Relaxed crystal structures

HfZr4Ti2TcSe16 (C2/m), relaxed in r2SCAN+rVV10:
{"group": "C2/m", "cell": {"a": 12.774, "b": 14.802, "c": 8.863, "beta": 135.97}, "sites": [["Tc", "2a", 0, 0, 0], ["Hf", "2b", 0, 0.5, 0], ["Ti", "4g", 0, 0.2516, 0], ["Zr", "8j", 0.2451, 0.1251, -0.0008], ["Se", "8j", 0.0485, 0.1251, 0.2477], ["Se", "8j", 0.044, 0.3713, 0.2503], ["Se", "4i", 0.2886, 0, 0.2582], ["Se", "8j", 0.2869, 0.2507, 0.2531], ["Se", "4i", 0.7958, 0, 0.2581]]}

PaZr4Ti2MoSe16 (C2/m), relaxed in r2SCAN+rVV10:
{"group": "C2/m", "cell": {"a": 12.981, "b": 14.963, "c": 8.955, "beta": 136.34}, "sites": [["Mo", "2a", 0, 0, 0], ["Pa", "2b", 0, 0.5, 0], ["Ti", "4g", 0, 0.2424, 0], ["Zr", "8j", 0.2406, 0.1257, 0.0042], ["Se", "8j", 0.0497, 0.1263, 0.253], ["Se", "8j", 0.039, 0.3659, 0.2466], ["Se", "4i", 0.2918, 0, 0.2616], ["Se", "8j", 0.2846, 0.2509, 0.2495], ["Se", "4i", 0.8028, 0, 0.2559]]}

ThZr4Ti2TcSe16 (C2/m), relaxed in r2SCAN+rVV10:
{"group": "C2/m", "cell": {"a": 13.057, "b": 15.118, "c": 8.961, "beta": 136.53}, "sites": [["Tc", "2a", 0, 0, 0], ["Th", "2b", 0, 0.5, 0], ["Ti", "4g", 0, 0.2465, 0], ["Zr", "8j", 0.2425, 0.1268, 0.0037], ["Se", "8j", 0.0488, 0.1238, 0.2449], ["Se", "8j", 0.0373, 0.3599, 0.2522], ["Se", "4i", 0.2856, 0, 0.2562], ["Se", "8j", 0.284, 0.2525, 0.2493], ["Se", "4i", 0.811, 0, 0.2567]]}

Zr4Ti2SnTcSe16 (C2/m), relaxed in r2SCAN+rVV10:
{"group": "C2/m", "cell": {"a": 12.827, "b": 14.859, "c": 8.881, "beta": 136.02}, "sites": [["Tc", "2a", 0, 0, 0], ["Sn", "2b", 0, 0.5, 0], ["Ti", "4g", 0, 0.2461, 0], ["Zr", "8j", 0.247, 0.1255, 0.0016], ["Se", "8j", 0.0482, 0.1241, 0.2482], ["Se", "8j", 0.0432, 0.3683, 0.2506], ["Se", "4i", 0.288, 0, 0.2569], ["Se", "8j", 0.2862, 0.2506, 0.2525], ["Se", "4i", 0.8013, 0, 0.2614]]}

HfZr3TiTcSe12 (P1), relaxed in r2SCAN+rVV10:
{"group": "P1", "cell": {"a": 7.4, "b": 11.112, "c": 7.197, "alpha": 58.98, "beta": 74.98, "gamma": 59.86}, "sites": [["Tc", "1a", 0.0007, -0.0006, -0.0019], ["Hf", "1a", 0.0005, 0.3323, -0.0014], ["Ti", "1a", -0.0026, 0.6634, 0.0032], ["Zr", "1a", 0.5068, -0.0016, -0.0023], ["Zr", "1a", 0.5033, 0.3317, -0.0001], ["Zr", "1a", 0.4891, 0.6719, 0.0008], ["Se", "1a", 0.8418, 0.1303, 0.2529], ["Se", "1a", 0.8387, 0.4753, 0.25], ["Se", "1a", 0.8484, 0.8023, 0.2454], ["Se", "1a", 0.1613, 0.192, 0.7467], ["Se", "1a", 0.1594, 0.5354, 0.75], ["Se", "1a", 0.1508, 0.8656, 0.7533], ["Se", "1a", 0.3192, 0.81, 0.2551], ["Se", "1a", 0.333, 0.135, 0.2571], ["Se", "1a", 0.3219, 0.4742, 0.2539], ["Se", "1a", 0.6795, 0.1928, 0.7418], ["Se", "1a", 0.6679, 0.5308, 0.742], ["Se", "1a", 0.6795, 0.8563, 0.7478]]}

Zr4Ti2TaMoSe16 (C2/m), relaxed in r2SCAN+rVV10:
{"group": "C2/m", "cell": {"a": 12.7, "b": 14.688, "c": 8.852, "beta": 135.81}, "sites": [["Mo", "2a", 0, 0, 0], ["Ta", "2b", 0, 0.5, 0], ["Ti", "4g", 0, 0.2479, 0], ["Zr", "8j", 0.2446, 0.1244, 0.002], ["Se", "8j", 0.0491, 0.1273, 0.2546], ["Se", "8j", 0.0457, 0.3753, 0.2467], ["Se", "4i", 0.2952, 0, 0.2652], ["Se", "8j", 0.2871, 0.2503, 0.2535], ["Se", "4i", 0.7904, 0, 0.2557]]}
